Relaxed surfaces of HoRhZn (Pnma)

Miller indices refer to the conventional cell with roughly a = 6.9 Å, b = 4.0 Å, c = 8.0 Å. A slab's termination, or an adsorbate's site, needn't be the most stable one. Unless it was free, the lattice is the bulk crystal's, which may come from another functional.

A (100) slab (8 Ho, 8 Rh and 8 Zn atoms), relaxed in r2SCAN:
24
Lattice="3.9843 0 0 0 8.011 0 0 0 28.5326" pbc="T T F"
Ho 0.996 6.604 7.871
Zn 0.996 3.467 8.428
Rh 2.988 5.088 9
Rh 0.996 0.985 9.179
Zn 2.988 7.547 9.93
Ho 2.988 2.459 10.565
Ho 0.996 5.461 11.114
Zn 0.996 0.495 11.735
Rh 2.988 7.016 12.521
Rh 0.996 3.025 12.587
Zn 2.988 4.508 13.337
Ho 2.988 1.46 14.004
Ho 0.996 6.551 14.529
Zn 0.996 3.503 15.196
Rh 2.988 4.986 15.946
Rh 0.996 0.995 16.012
Zn 2.988 7.516 16.798
Ho 2.988 2.55 17.419
Ho 0.996 5.552 17.968
Zn 0.996 0.464 18.602
Rh 2.988 7.026 19.354
Rh 0.996 2.923 19.533
Zn 2.988 4.544 20.105
Ho 2.988 1.407 20.661

A (100) slab with S added as an adsorbate (16 Ho, 16 Rh, 1 S and 16 Zn atoms), relaxed in r2SCAN with the first 24 atoms held:
49
Lattice="7.9687 0 0 0 8.011 0 0 0 28.5326" pbc="T T F"
Ho 0.996 6.604 6.621
Ho 4.98 6.604 6.621
Zn 0.996 3.467 7.178
Zn 4.98 3.467 7.178
Rh 2.988 5.088 7.75
Rh 6.973 5.088 7.75
Rh 0.996 0.985 7.929
Rh 4.98 0.985 7.929
Zn 2.988 7.547 8.68
Zn 6.973 7.547 8.68
Ho 2.988 2.459 9.315
Ho 6.973 2.459 9.315
Ho 0.996 5.461 9.864
Ho 4.98 5.461 9.864
Zn 0.996 0.495 10.485
Zn 4.98 0.495 10.485
Rh 0.996 3.025 11.337
Rh 4.98 3.025 11.337
Rh 2.988 7.016 11.271
Rh 6.973 7.016 11.271
Zn 2.988 4.508 12.087
Zn 6.973 4.508 12.087
Ho 2.988 1.46 12.754
Ho 6.973 1.46 12.754
Ho 0.996 6.542 13.28
Ho 4.98 6.554 13.286
Zn 0.996 3.509 13.94
Zn 4.98 3.476 13.967
Rh 0.996 0.986 14.748
Rh 3.011 4.984 14.684
Rh 6.95 4.984 14.684
Rh 4.98 0.984 14.777
Zn 2.983 7.502 15.547
Zn 6.978 7.502 15.547
Ho 2.957 2.54 16.204
Ho 7.004 2.54 16.204
Ho 0.996 5.504 16.717
Ho 4.98 5.528 16.73
Zn 0.996 0.47 17.356
Zn 4.98 0.457 17.38
Rh 2.972 6.992 18.087
Rh 6.989 6.992 18.087
Rh 4.98 2.933 18.258
Rh 0.996 2.999 18.322
Zn 3.045 4.522 18.872
Zn 6.915 4.522 18.872
Ho 2.97 1.34 19.524
Ho 6.991 1.34 19.524
S 0.996 2.301 20.883

A (100) slab with S added as an adsorbate (16 Ho, 16 Rh, 1 S and 16 Zn atoms), relaxed in r2SCAN with the first 24 atoms held:
49
Lattice="7.9687 0 0 0 8.011 0 0 0 28.5326" pbc="T T F"
Ho 0.996 6.604 6.621
Ho 4.98 6.604 6.621
Zn 0.996 3.467 7.178
Zn 4.98 3.467 7.178
Rh 2.988 5.088 7.75
Rh 6.973 5.088 7.75
Rh 0.996 0.985 7.929
Rh 4.98 0.985 7.929
Zn 2.988 7.547 8.68
Zn 6.973 7.547 8.68
Ho 2.988 2.459 9.315
Ho 6.973 2.459 9.315
Ho 0.996 5.461 9.864
Ho 4.98 5.461 9.864
Zn 0.996 0.495 10.485
Zn 4.98 0.495 10.485
Rh 0.996 3.025 11.337
Rh 4.98 3.025 11.337
Rh 2.988 7.016 11.271
Rh 6.973 7.016 11.271
Zn 2.988 4.508 12.087
Zn 6.973 4.508 12.087
Ho 2.988 1.46 12.754
Ho 6.973 1.46 12.754
Ho 4.98 6.549 13.285
Ho 0.996 6.558 13.288
Zn 4.98 3.51 13.938
Zn 0.996 3.505 13.967
Rh 0.996 0.99 14.717
Rh 2.99 4.981 14.695
Rh 6.971 4.981 14.695
Rh 4.98 0.991 14.75
Zn 3.014 7.509 15.582
Zn 6.947 7.509 15.582
Ho 3.046 2.543 16.188
Ho 6.915 2.543 16.188
Ho 0.996 5.544 16.706
Ho 4.98 5.563 16.771
Zn 0.996 0.549 17.228
Zn 4.98 0.421 17.463
Rh 2.843 7.019 18.143
Rh 7.118 7.019 18.143
Rh 0.996 2.995 18.186
Rh 4.98 2.946 18.284
Zn 2.992 4.483 18.867
Zn 6.969 4.483 18.867
Ho 2.845 1.368 19.471
Ho 7.116 1.368 19.471
S 0.996 7.477 20.007
